Relaxed structures from a DFT study of these cases:
- tetrakis(dimethylamido)hafnium adsorbed on a full inhibitor layer of pyrrole (bound by pyrrole → C4H4N* + ½ H2; 4.7 per nm²) on bare W(110)
- the reaction [C4H3N]H* + Hf(NMe2)4 → [C4H3N]Hf(NMe2)3* + HNMe2 (Hf(NMe2)4 = tetrakis(dimethylamido)hafnium) at a full inhibitor layer of pyrrole (bound by pyrrole → C4H4N* + ½ H2; 4.7 per nm²) on bare W(110)
- the reaction Hf(NMe2)4 → C8H23HfN4* + H* (by C-H scission; Hf(NMe2)4 = tetrakis(dimethylamido)hafnium) at a full inhibitor layer of pyrrole (bound by pyrrole → C4H4N* + ½ H2; 4.7 per nm²) on bare W(110)
- the reaction Hf(NMe2)4 → Hf(NMe2)3* + NMe2* (Hf(NMe2)4 = tetrakis(dimethylamido)hafnium) at a full inhibitor layer of pyrrole (bound by pyrrole → C4H4N* + ½ H2; 4.7 per nm²) on bare W(110)
- tetrakis(dimethylamido)hafnium adsorbed on a full inhibitor layer of pyrrole (bound by pyrrole → C4H4N* + ½ H2; 4.7 per nm²), less one molecule per cell, on bare W(110)
- the reaction [C4H3N]H* + Hf(NMe2)4 → [C4H3N]Hf(NMe2)3* + HNMe2 (Hf(NMe2)4 = tetrakis(dimethylamido)hafnium) at a full inhibitor layer of pyrrole (bound by pyrrole → C4H4N* + ½ H2; 4.7 per nm²), less one molecule per cell, on bare W(110)
- the reaction Hf(NMe2)4 → C8H23HfN4* + H* (by C-H scission; Hf(NMe2)4 = tetrakis(dimethylamido)hafnium) at a full inhibitor layer of pyrrole (bound by pyrrole → C4H4N* + ½ H2; 4.7 per nm²), less one molecule per cell, on bare W(110)
- the reaction Hf(NMe2)4 → Hf(NMe2)3* + NMe2* (Hf(NMe2)4 = tetrakis(dimethylamido)hafnium) at a full inhibitor layer of pyrrole (bound by pyrrole → C4H4N* + ½ H2; 4.7 per nm²), less one molecule per cell, on bare W(110)

They can include metastable forms and reference structures, such as a clean host or a free molecule. Learned potentials proposed many of the starting structures, and made any amorphous part.

A slab (C36H52HfN11W84), relaxed in r2SCAN+rVV10 with the first 42 atoms held:
184
Lattice="12.9382 0 0 -5.9863 11.47 0 0 0 30" pbc="T T F"
W 3.862 0.273 6
W 11.586 0.819 6
W 6.373 1.365 6
W 1.159 1.912 6
W 8.883 2.458 6
W 3.669 3.004 6
W -1.545 3.55 6
W 6.179 4.096 6
W 0.965 4.643 6
W 8.69 5.189 6
W 3.476 5.735 6
W -1.738 6.281 6
W 5.986 6.827 6
W 0.772 7.374 6
W 8.497 7.92 6
W 3.283 8.466 6
W -1.931 9.012 6
W 5.793 9.558 6
W 0.579 10.104 6
W -4.635 10.651 6
W 3.09 11.197 6
W 0 0 8.235
W 7.724 0.546 8.235
W 2.51 1.092 8.235
W 10.235 1.639 8.235
W 5.021 2.185 8.235
W -0.193 2.731 8.235
W 7.531 3.277 8.235
W 2.317 3.823 8.235
W 10.042 4.37 8.235
W 4.828 4.916 8.235
W -0.386 5.462 8.235
W 7.338 6.008 8.235
W 2.124 6.554 8.235
W -3.09 7.101 8.235
W 4.635 7.647 8.235
W -0.579 8.193 8.235
W 7.145 8.739 8.235
W 1.931 9.285 8.235
W -3.283 9.832 8.235
W 4.441 10.378 8.235
W -0.772 10.924 8.235
W 3.858 0.276 10.44
W 8.871 2.453 10.433
W 3.66 3.007 10.45
W 0.96 4.641 10.429
W -1.729 6.29 10.447
W 0.572 10.097 10.449
W 11.574 0.818 10.459
W 6.379 1.371 10.465
W 1.144 1.907 10.476
W -1.542 3.553 10.484
W 6.17 4.093 10.486
W 8.691 5.169 10.481
W 3.48 5.746 10.493
W 6 6.825 10.481
W 0.776 7.361 10.488
W 8.49 7.918 10.466
W 3.297 8.469 10.469
W -1.932 8.997 10.472
W 5.784 9.532 10.493
W -4.637 10.639 10.459
W 3.09 11.181 10.48
W 7.738 0.596 12.612
W 2.296 3.808 12.632
W 10.027 4.352 12.564
W 2.134 6.529 12.589
W -3.265 9.872 12.632
W -0.793 10.894 12.618
W 2.494 1.071 12.684
W 10.214 1.617 12.656
W 4.981 2.164 12.687
W -0.186 2.783 12.669
W 4.874 4.923 12.674
W 7.352 5.978 12.73
W -3.073 7.088 12.678
W -0.555 8.173 12.727
W 7.142 8.681 12.675
W 1.908 9.285 12.709
W 4.447 10.361 12.732
W 6.929 11.455 12.682
W 7.543 3.263 12.835
W -0.378 5.44 12.769
W 4.597 7.619 12.845
C -0.727 1.577 14.32
C 4.226 3.682 14.313
C -3.747 8.705 14.331
C 1.152 10.92 14.296
N -0.297 10.838 14.631
C 10.473 0.054 14.742
N 10.774 1.471 14.682
C 2.36 2.314 14.71
N 2.768 3.686 14.651
C 7.484 7.139 14.727
N 7.755 8.564 14.691
C -0.622 9.431 14.706
C -0.102 0.329 14.789
C 3.557 1.505 14.805
C 4.73 2.383 14.804
C 8.788 6.459 14.796
C -3.109 7.471 14.8
C 0.642 8.697 14.8
C 1.73 9.674 14.798
C 5.765 10.822 14.796
C -0.333 5.221 14.924
C 7.656 3.216 15.005
C 4.325 7.365 15.028
H 8.188 1.199 15.238
H 4.518 5.253 15.215
H 3.514 0.546 15.31
H 1.458 2.116 15.267
H -2.267 4.477 15.343
H 8.869 5.51 15.302
H 0.702 7.762 15.338
H -1.488 9.208 15.315
H 5.836 9.866 15.284
H 0.769 0.241 15.429
H 10.433 2.049 15.445
H 2.406 4.314 15.369
H 6.65 6.87 15.361
H -2.201 7.368 15.378
H 3.658 11.252 15.387
H -0.618 11.436 15.384
H 5.559 2.281 15.491
H 7.488 9.092 15.522
H 2.562 9.572 15.47
H 1.623 5.999 15.635
N 8.088 2.091 15.716
N -1.397 4.821 15.721
N 4.37 6.147 15.704
H 6.756 5.037 15.868
C 0.654 5.573 15.874
C 7.202 4.072 16.027
H 4.196 9.353 16.015
C 4.227 8.285 16.101
H 0.473 2.537 16.976
C 7.884 2.209 17.059
C -1.136 4.927 17.056
C 4.298 6.269 17.053
C 0.15 5.411 17.184
H 0.337 10.568 17.162
H 2.984 2.895 17.289
C 7.351 3.463 17.289
C 4.203 7.616 17.34
H 8.814 7.727 17.306
H 7.046 7.723 17.396
H -0.908 8.378 17.365
H 5.462 0.597 17.562
H -0.216 1.017 17.556
H 8.129 1.405 17.736
H 4.325 5.401 17.694
C 0.513 1.797 17.787
H -1.869 4.639 17.795
C 7.962 8.029 17.919
C -0.357 11.033 17.878
N 1.835 1.234 17.955
N -1.602 10.301 17.974
H 0.665 5.617 18.11
C 2.828 2.268 18.179
C -1.356 8.89 18.228
N 7.979 9.458 18.163
H 5.892 9.861 18.161
H 7.102 3.884 18.252
H 4.13 8.058 18.322
H 3.802 1.831 18.435
H -2.29 8.36 18.462
Hf -3.502 10.856 18.495
H 0.184 2.327 18.696
C 6.76 9.884 18.835
H 0.169 11.065 18.846
H 7.989 7.455 18.859
H 2.541 2.93 19.011
H -0.676 8.741 19.081
H 6.851 10.913 19.206
H 6.531 9.249 19.704
N -3.388 11.099 20.521
H 1.131 1.129 20.631
H -1.882 9.659 20.806
C 1.769 0.532 21.288
C -2.52 10.33 21.385
H 2.377 1.231 21.884
H -1.861 10.983 21.978
H -4.87 11.464 21.994
H -3.09 9.714 22.098

A slab (C36H52HfN11W84), relaxed in r2SCAN+rVV10 with the first 42 atoms held:
184
Lattice="12.9382 0 0 -5.9863 11.47 0 0 0 30" pbc="T T F"
W 3.862 0.273 6
W 11.586 0.819 6
W 6.373 1.365 6
W 1.159 1.912 6
W 8.883 2.458 6
W 3.669 3.004 6
W -1.545 3.55 6
W 6.179 4.096 6
W 0.965 4.643 6
W 8.69 5.189 6
W 3.476 5.735 6
W -1.738 6.281 6
W 5.986 6.827 6
W 0.772 7.374 6
W 8.497 7.92 6
W 3.283 8.466 6
W -1.931 9.012 6
W 5.793 9.558 6
W 0.579 10.104 6
W -4.635 10.651 6
W 3.09 11.197 6
W 0 0 8.235
W 7.724 0.546 8.235
W 2.51 1.092 8.235
W 10.235 1.639 8.235
W 5.021 2.185 8.235
W -0.193 2.731 8.235
W 7.531 3.277 8.235
W 2.317 3.823 8.235
W 10.042 4.37 8.235
W 4.828 4.916 8.235
W -0.386 5.462 8.235
W 7.338 6.008 8.235
W 2.124 6.554 8.235
W -3.09 7.101 8.235
W 4.635 7.647 8.235
W -0.579 8.193 8.235
W 7.145 8.739 8.235
W 1.931 9.285 8.235
W -3.283 9.832 8.235
W 4.441 10.378 8.235
W -0.772 10.924 8.235
W 3.858 0.28 10.445
W 8.872 2.454 10.439
W -1.722 6.292 10.448
W 0.572 10.103 10.449
W 11.58 0.822 10.473
W 6.379 1.371 10.468
W 1.138 1.9 10.484
W 3.651 3.007 10.453
W -1.546 3.535 10.49
W 6.171 4.089 10.487
W 0.943 4.631 10.454
W 8.692 5.168 10.484
W 3.48 5.746 10.49
W 6.003 6.819 10.479
W 0.789 7.377 10.466
W 8.493 7.918 10.462
W 3.301 8.468 10.465
W -1.928 9.003 10.466
W 5.787 9.525 10.484
W -4.635 10.641 10.454
W 3.09 11.18 10.477
W 7.742 0.581 12.62
W 2.292 3.819 12.643
W 10.027 4.339 12.562
W -0.383 5.502 12.629
W 2.133 6.534 12.579
W -3.259 9.876 12.626
W -0.79 10.895 12.631
W 2.474 1.076 12.68
W 10.213 1.607 12.663
W 4.978 2.152 12.686
W 4.885 4.917 12.669
W 7.351 5.976 12.734
W -3.076 7.098 12.665
W -0.558 8.178 12.717
W 7.14 8.672 12.656
W 1.906 9.283 12.703
W 4.435 10.333 12.726
W 6.909 11.445 12.671
W -0.197 2.834 12.835
W 7.556 3.256 12.838
W 4.593 7.61 12.849
C -0.756 1.447 14.319
C 4.27 3.666 14.306
C -3.722 8.699 14.325
C 1.172 10.887 14.31
C -0.741 4.254 14.527
N 10.752 1.328 14.699
C 2.373 2.319 14.701
N 2.807 3.693 14.656
C 7.484 7.153 14.738
N 7.778 8.57 14.663
C -0.598 9.38 14.707
N -0.281 10.794 14.651
C -0.103 0.233 14.8
C 3.576 1.496 14.78
C 4.755 2.364 14.802
C 8.772 6.465 14.803
C -3.107 7.457 14.8
C 0.677 8.654 14.797
C 1.753 9.639 14.802
C 5.784 10.709 14.807
C 4.494 11.377 14.752
H 10.175 3.59 14.923
C 7.654 3.187 15.017
C 4.326 7.339 15.04
N -1.954 4.123 15.243
H 4.57 5.23 15.205
H 1.043 5.384 15.18
H 3.532 0.533 15.277
H 8.184 1.167 15.253
H 1.491 2.128 15.297
H 8.851 5.503 15.277
H 0.761 7.713 15.324
H -1.46 9.149 15.318
H 5.856 9.738 15.259
H 0.81 0.163 15.379
H 2.554 4.284 15.443
C 0.032 5.072 15.386
H 6.653 6.908 15.387
H -2.19 7.332 15.357
H 2.601 9.518 15.449
H 3.675 11.101 15.408
H -0.59 11.37 15.43
H 10.475 1.844 15.53
H 5.579 2.239 15.49
H 7.491 9.12 15.468
N 8.082 2.061 15.73
N 4.404 6.116 15.705
H 6.772 5.017 15.874
C 7.209 4.049 16.037
C 4.262 8.249 16.124
H 4.214 9.317 16.058
C -1.919 4.77 16.439
C -0.696 5.386 16.558
C 7.879 2.183 17.074
H 3.226 3.023 17.13
H 10.171 4.732 17.108
C 4.405 6.23 17.058
H -0.659 8.376 17.208
H 7.402 10.488 17.244
H 0.775 2.386 17.309
C 7.352 3.44 17.301
H 0.476 10.545 17.284
H -0.352 5.964 17.401
C 4.311 7.572 17.359
H 7.114 8.745 17.49
H 4.48 5.357 17.69
H 8.128 1.381 17.753
H -2.236 8.182 17.991
C 7.245 9.712 18.002
H 4.403 2.11 18.06
C 3.377 2.49 18.078
C -1.261 8.669 18.079
N -1.408 10.109 18.164
C -0.112 10.759 18.19
H 5.771 0.376 18.264
N 2.417 1.423 18.263
C 1.057 1.927 18.269
H 7.106 3.864 18.264
H 4.283 8.01 18.344
H 0.341 1.123 18.469
H 6.282 9.93 18.492
H 3.309 3.236 18.887
N -4.593 9.675 18.938
Hf -3.075 11.029 18.931
H 0.915 2.698 19.042
H -0.747 8.256 18.965
H 0.496 10.425 19.047
H 8.127 7.633 19.433
C 8.178 8.621 19.915
H 7.253 8.746 20.498
H -3.925 8.609 20.62
N -2.515 11.331 20.861
H -1.446 9.524 20.953
H 2.557 1.734 21.108
C -1.719 10.369 21.591
C 3.141 1.009 21.679
H 4.045 1.518 22.046
H -0.785 10.814 21.965
H -2.259 9.968 22.463
H 2.551 0.723 22.563

A slab (C36H52HfN11W84), relaxed in r2SCAN+rVV10 with the first 42 atoms held:
184
Lattice="12.9382 0 0 -5.9863 11.47 0 0 0 30" pbc="T T F"
W 3.862 0.273 6
W 11.586 0.819 6
W 6.373 1.365 6
W 1.159 1.912 6
W 8.883 2.458 6
W 3.669 3.004 6
W -1.545 3.55 6
W 6.179 4.096 6
W 0.965 4.643 6
W 8.69 5.189 6
W 3.476 5.735 6
W -1.738 6.281 6
W 5.986 6.827 6
W 0.772 7.374 6
W 8.497 7.92 6
W 3.283 8.466 6
W -1.931 9.012 6
W 5.793 9.558 6
W 0.579 10.104 6
W -4.635 10.651 6
W 3.09 11.197 6
W 0 0 8.235
W 7.724 0.546 8.235
W 2.51 1.092 8.235
W 10.235 1.639 8.235
W 5.021 2.185 8.235
W -0.193 2.731 8.235
W 7.531 3.277 8.235
W 2.317 3.823 8.235
W 10.042 4.37 8.235
W 4.828 4.916 8.235
W -0.386 5.462 8.235
W 7.338 6.008 8.235
W 2.124 6.554 8.235
W -3.09 7.101 8.235
W 4.635 7.647 8.235
W -0.579 8.193 8.235
W 7.145 8.739 8.235
W 1.931 9.285 8.235
W -3.283 9.832 8.235
W 4.441 10.378 8.235
W -0.772 10.924 8.235
W 3.862 0.273 10.443
W 8.871 2.451 10.432
W 3.661 3.008 10.443
W 0.958 4.64 10.43
W -1.732 6.289 10.445
W 0.569 10.096 10.45
W 11.58 0.813 10.466
W 6.381 1.37 10.467
W 1.142 1.909 10.477
W -1.541 3.551 10.487
W 6.17 4.092 10.482
W 8.691 5.167 10.481
W 3.478 5.747 10.491
W 6.001 6.824 10.477
W 0.775 7.359 10.486
W 8.491 7.92 10.47
W 3.295 8.466 10.464
W -1.93 8.995 10.468
W 5.785 9.531 10.494
W -4.635 10.638 10.467
W 3.09 11.178 10.48
W 7.726 0.591 12.616
W 10.206 1.614 12.646
W 2.294 3.802 12.627
W 10.022 4.353 12.563
W 2.131 6.533 12.588
W -0.786 10.898 12.64
W 2.524 1.089 12.667
W 4.984 2.168 12.681
W -0.193 2.79 12.679
W 4.875 4.931 12.667
W 7.349 5.967 12.732
W -3.086 7.09 12.683
W -0.566 8.175 12.727
W 7.125 8.665 12.667
W 1.902 9.279 12.705
W -3.251 9.839 12.658
W 4.431 10.356 12.729
W 6.904 11.456 12.71
W 7.546 3.259 12.843
W -0.388 5.449 12.768
W 4.592 7.618 12.851
H -4.256 11.151 13.624
C -0.788 1.594 14.34
C 4.242 3.706 14.309
C -3.739 8.661 14.348
C 1.13 10.899 14.3
N 2.787 3.701 14.643
C 10.418 0.045 14.74
N 10.707 1.466 14.677
C 2.381 2.33 14.708
C 7.491 7.089 14.735
N 7.753 8.519 14.687
C -0.603 9.369 14.718
N -0.315 10.787 14.669
C -0.183 0.357 14.831
C 3.587 1.528 14.781
C 4.751 2.41 14.792
C 8.797 6.421 14.814
C -3.108 7.434 14.824
C 0.675 8.658 14.787
C 1.74 9.658 14.786
C 5.718 10.837 14.835
C -0.311 5.191 14.922
C 7.667 3.189 15.017
C 4.341 7.369 15.037
H 8.093 1.141 15.22
H 4.583 5.265 15.23
H 3.564 0.57 15.274
H 1.485 2.133 15.282
H -2.146 4.217 15.288
H 8.898 5.46 15.292
H 0.753 7.724 15.321
H -1.447 9.114 15.347
H 5.802 9.877 15.311
H 0.724 0.275 15.416
H 10.335 2.037 15.43
H 2.415 4.332 15.353
H 6.659 6.828 15.376
H -2.185 7.315 15.375
H 3.597 11.243 15.376
H 5.586 2.294 15.467
H 7.458 9.034 15.514
H 2.564 9.573 15.47
H -0.637 11.322 15.479
N 8.039 2.032 15.712
N -1.296 4.582 15.69
H 1.621 5.996 15.669
N 4.443 6.158 15.719
H 6.839 5.03 15.912
C 0.701 5.459 15.873
H 4.176 9.358 16.021
C 7.24 4.045 16.053
C 4.255 8.294 16.108
H -3.671 10.365 16.437
C -0.931 4.408 16.991
C 7.82 2.132 17.054
C 0.321 4.972 17.144
C 4.436 6.29 17.069
C 7.343 3.404 17.303
C -3.385 11.017 17.268
H 4.257 1.839 17.389
H 7.594 7.46 17.389
C 4.32 7.637 17.352
H 0.616 10.132 17.366
N -2.032 11.223 17.446
H 9.497 5.992 17.494
H 1.881 0.31 17.571
H 1.334 8.533 17.63
H 8.016 1.301 17.716
H -1.587 3.929 17.701
H 4.518 5.428 17.714
C 4.318 1.001 18.097
H 0.887 5.026 18.061
C 0.841 9.382 18.127
H 7.622 9.017 18.237
H 7.102 3.819 18.271
C 7.964 7.978 18.287
H 4.277 8.088 18.332
C -3.085 6.53 18.386
H -1.996 6.472 18.384
N -3.533 7.906 18.38
H 5.346 0.947 18.461
N -0.367 8.984 18.805
Hf -2.32 9.519 18.781
H 1.574 9.812 18.83
H 3.655 1.235 18.944
H 7.465 7.5 19.146
H 9.477 5.976 19.262
H 0.274 7.058 19.433
C -0.121 7.999 19.842
H -1.051 7.754 20.377
H -4.789 9.852 20.483
H 0.591 8.368 20.596
N -2.735 10.271 20.622
H -0.759 10.796 21.093
C -4.06 10.23 21.205
C -1.753 10.793 21.548
H -4.395 11.229 21.522
H 3.996 0.354 21.85
H -4.098 9.575 22.089
H -1.7 10.191 22.469

A slab (C36H52HfN11W84), relaxed in r2SCAN+rVV10 with the first 42 atoms held:
184
Lattice="12.9382 0 0 -5.9863 11.47 0 0 0 30" pbc="T T F"
W 3.862 0.273 6
W 11.586 0.819 6
W 6.373 1.365 6
W 1.159 1.912 6
W 8.883 2.458 6
W 3.669 3.004 6
W -1.545 3.55 6
W 6.179 4.096 6
W 0.965 4.643 6
W 8.69 5.189 6
W 3.476 5.735 6
W -1.738 6.281 6
W 5.986 6.827 6
W 0.772 7.374 6
W 8.497 7.92 6
W 3.283 8.466 6
W -1.931 9.012 6
W 5.793 9.558 6
W 0.579 10.104 6
W -4.635 10.651 6
W 3.09 11.197 6
W 0 0 8.235
W 7.724 0.546 8.235
W 2.51 1.092 8.235
W 10.235 1.639 8.235
W 5.021 2.185 8.235
W -0.193 2.731 8.235
W 7.531 3.277 8.235
W 2.317 3.823 8.235
W 10.042 4.37 8.235
W 4.828 4.916 8.235
W -0.386 5.462 8.235
W 7.338 6.008 8.235
W 2.124 6.554 8.235
W -3.09 7.101 8.235
W 4.635 7.647 8.235
W -0.579 8.193 8.235
W 7.145 8.739 8.235
W 1.931 9.285 8.235
W -3.283 9.832 8.235
W 4.441 10.378 8.235
W -0.772 10.924 8.235
W 3.862 0.276 10.443
W 8.871 2.452 10.431
W 3.662 3.009 10.448
W 0.959 4.64 10.431
W -1.73 6.29 10.449
W 0.57 10.097 10.447
W 11.581 0.813 10.465
W 6.381 1.373 10.467
W 1.144 1.91 10.478
W -1.541 3.552 10.486
W 6.169 4.092 10.488
W 8.691 5.168 10.481
W 3.477 5.746 10.493
W 5.999 6.822 10.478
W 0.776 7.359 10.487
W 8.491 7.918 10.469
W 3.296 8.467 10.466
W -1.931 8.994 10.465
W 5.786 9.531 10.491
W -4.633 10.639 10.468
W 3.091 11.178 10.479
W 7.737 0.589 12.613
W 10.206 1.621 12.645
W 2.29 3.804 12.635
W 10.019 4.352 12.559
W 2.126 6.535 12.587
W -0.783 10.898 12.618
W 2.53 1.089 12.68
W 4.991 2.171 12.696
W -0.194 2.791 12.672
W 4.87 4.929 12.673
W 7.345 5.965 12.742
W -3.089 7.088 12.685
W -0.567 8.177 12.727
W 7.122 8.664 12.657
W 1.901 9.279 12.702
W -3.25 9.838 12.654
W 4.437 10.36 12.728
W 6.905 11.457 12.711
W 7.544 3.258 12.843
W -0.39 5.451 12.769
W 4.59 7.62 12.846
H -4.244 11.148 13.632
C -0.8 1.602 14.333
C 4.232 3.701 14.319
C -3.747 8.65 14.335
C 1.166 10.887 14.301
N -0.285 10.789 14.645
C 10.414 0.041 14.733
N 10.699 1.466 14.676
C 2.37 2.319 14.72
N 2.774 3.692 14.655
N 7.747 8.503 14.677
C -0.6 9.372 14.712
C -0.187 0.369 14.823
C 3.582 1.524 14.81
C 4.746 2.409 14.812
C 8.799 6.416 14.84
C 7.49 7.071 14.755
C -3.11 7.431 14.83
C 0.675 8.652 14.793
C 1.752 9.64 14.798
C 5.722 10.837 14.819
C -0.371 5.184 14.946
C 7.649 3.197 15.033
C 4.347 7.394 15.061
H 8.142 1.17 15.242
H 10.709 4.23 15.231
H 4.536 5.282 15.219
H 3.566 0.563 15.307
H 1.466 2.128 15.282
H 8.903 5.454 15.316
H -2.166 7.312 15.344
H 0.74 7.696 15.292
H -1.452 9.131 15.337
H 5.811 9.879 15.299
H 0.707 0.307 15.424
H 10.33 2.034 15.433
H 2.409 4.318 15.372
H 6.665 6.82 15.41
H 2.618 9.521 15.423
H 3.599 11.234 15.376
H -0.597 11.391 15.4
H 5.571 2.314 15.506
H 7.427 9.041 15.479
N 8.067 2.061 15.73
N -1.391 4.581 15.67
N 4.409 6.171 15.724
H 1.556 5.923 15.762
H 6.788 5.024 15.916
C 0.617 5.405 15.93
C 7.226 4.055 16.065
C 4.291 8.304 16.145
H 4.242 9.373 16.079
H -3.666 10.705 16.204
C -1.069 4.358 16.978
H -3.531 9.17 17.021
C 7.896 2.178 17.081
C 4.405 6.278 17.077
H 1.115 10.575 17.146
C 0.194 4.88 17.177
C -3.9 10.203 17.15
C 7.389 3.439 17.324
H -4.995 10.148 17.256
C 4.331 7.622 17.382
H 1.404 8.313 17.499
H 2.552 1.363 17.613
H -1.747 3.847 17.645
H 4.465 5.4 17.704
H 8.174 1.38 17.754
H 9.196 6.081 17.812
H -0.283 11.44 17.814
H 8.195 7.535 17.942
C 0.383 8.276 17.872
H -0.103 7.311 17.964
C 0.434 10.637 18
H 0.742 4.884 18.109
N -0.267 9.366 18.19
H 7.175 3.868 18.293
N -3.281 10.843 18.298
H 4.311 8.058 18.37
C 2.277 0.742 18.476
C 8.837 6.854 18.503
H 1.186 0.808 18.589
H 1.007 10.894 18.896
N -2.998 7.565 19.119
H -1.702 5.892 19.228
Hf -2.206 9.405 19.18
H 8.217 6.36 19.262
H 2.736 1.172 19.367
C -2.136 6.665 19.875
H 4.815 0.317 20.199
H -1.294 7.211 20.329
H -2.68 6.174 20.693
N -1.78 9.962 21.071
C -1.258 11.312 21.185
H -0.257 11.326 21.638
H 4.075 0.482 21.794
H -2.32 8.314 22.246
C -1.889 9.31 22.355
H -0.908 9.207 22.841
H -2.532 9.88 23.039

A slab (C28H28N7W84), relaxed in r2SCAN+rVV10 with the first 42 atoms held:
147
Lattice="12.9382 0 0 -5.9863 11.47 0 0 0 25" pbc="T T F"
W 3.862 0.273 6
W 11.586 0.819 6
W 6.373 1.365 6
W 1.159 1.912 6
W 8.883 2.458 6
W 3.669 3.004 6
W -1.545 3.55 6
W 6.179 4.096 6
W 0.965 4.643 6
W 8.69 5.189 6
W 3.476 5.735 6
W -1.738 6.281 6
W 5.986 6.827 6
W 0.772 7.374 6
W 8.497 7.92 6
W 3.283 8.466 6
W -1.931 9.012 6
W 5.793 9.558 6
W 0.579 10.104 6
W -4.635 10.651 6
W 3.09 11.197 6
W 0 0 8.235
W 7.724 0.546 8.235
W 2.51 1.092 8.235
W 10.235 1.639 8.235
W 5.021 2.185 8.235
W -0.193 2.731 8.235
W 7.531 3.277 8.235
W 2.317 3.823 8.235
W 10.042 4.37 8.235
W 4.828 4.916 8.235
W -0.386 5.462 8.235
W 7.338 6.008 8.235
W 2.124 6.554 8.235
W -3.09 7.101 8.235
W 4.635 7.647 8.235
W -0.579 8.193 8.235
W 7.145 8.739 8.235
W 1.931 9.285 8.235
W -3.283 9.832 8.235
W 4.441 10.378 8.235
W -0.772 10.924 8.235
W 3.858 0.275 10.445
W 8.871 2.452 10.434
W 0.961 4.641 10.428
W -1.729 6.292 10.448
W 11.575 0.818 10.459
W 6.379 1.37 10.466
W 1.144 1.906 10.477
W 3.659 3.005 10.451
W -1.541 3.554 10.483
W 6.17 4.091 10.485
W 8.691 5.168 10.48
W 3.48 5.745 10.493
W 6.001 6.823 10.479
W 0.777 7.361 10.487
W 8.491 7.917 10.466
W 3.298 8.469 10.468
W -1.932 8.998 10.475
W 5.785 9.533 10.488
W 0.571 10.096 10.451
W -4.635 10.639 10.461
W 3.09 11.18 10.477
W 7.738 0.59 12.612
W 2.296 3.808 12.635
W 10.021 4.356 12.561
W 2.132 6.527 12.589
W -3.265 9.869 12.639
W -0.792 10.893 12.629
W 2.493 1.074 12.692
W 10.213 1.616 12.655
W 4.98 2.16 12.687
W -0.187 2.787 12.665
W 4.874 4.92 12.674
W 7.347 5.975 12.735
W -3.078 7.088 12.678
W -0.555 8.174 12.734
W 7.139 8.68 12.663
W 1.909 9.282 12.706
W 4.451 10.361 12.73
W 6.93 11.458 12.685
W 7.544 3.261 12.835
W -0.382 5.445 12.766
W 4.599 7.618 12.84
C -0.736 1.586 14.317
C 4.229 3.679 14.314
C -3.746 8.695 14.337
C 1.166 10.905 14.296
N -0.282 10.816 14.649
C 10.471 0.054 14.735
N 10.766 1.472 14.681
C 2.355 2.328 14.736
N 2.774 3.693 14.656
C 7.493 7.113 14.747
N 7.752 8.541 14.681
C -0.593 9.402 14.724
C -0.106 0.342 14.789
C 3.545 1.511 14.825
C 4.727 2.378 14.804
C 8.8 6.454 14.833
C -3.109 7.468 14.818
C 0.677 8.68 14.811
C 1.754 9.665 14.8
C 5.769 10.828 14.784
C -0.366 5.182 14.912
C 7.664 3.195 15.004
C 4.335 7.361 15.018
H 8.162 1.167 15.22
H 4.547 5.253 15.221
H 3.506 0.547 15.318
H 1.443 2.151 15.288
H 10.668 4.34 15.282
H 8.897 5.5 15.324
H 0.745 7.746 15.347
H -1.449 9.161 15.342
H 5.84 9.873 15.272
H 0.759 0.264 15.437
H 2.424 4.329 15.373
H 6.666 6.854 15.394
H -2.178 7.356 15.356
H 3.662 11.247 15.385
H -0.582 11.416 15.411
H 10.424 2.04 15.45
H 5.557 2.276 15.49
H 7.449 9.078 15.489
H 2.593 9.568 15.463
N 8.07 2.056 15.706
N -1.416 4.696 15.682
H 1.568 5.964 15.671
N 4.414 6.151 15.705
H 6.788 5.021 15.877
C 0.614 5.492 15.882
C 7.213 4.048 16.031
H 4.232 9.359 15.988
C 4.29 8.294 16.083
C 7.845 2.159 17.046
C -1.139 4.683 17.017
C 4.432 6.292 17.054
C 0.134 5.194 17.176
C 7.333 3.42 17.286
C 4.356 7.642 17.329
H 8.065 1.341 17.717
H -1.86 4.326 17.736
H 4.5 5.432 17.703
H 0.646 5.343 18.113
H 7.077 3.832 18.25
H 4.341 8.099 18.306
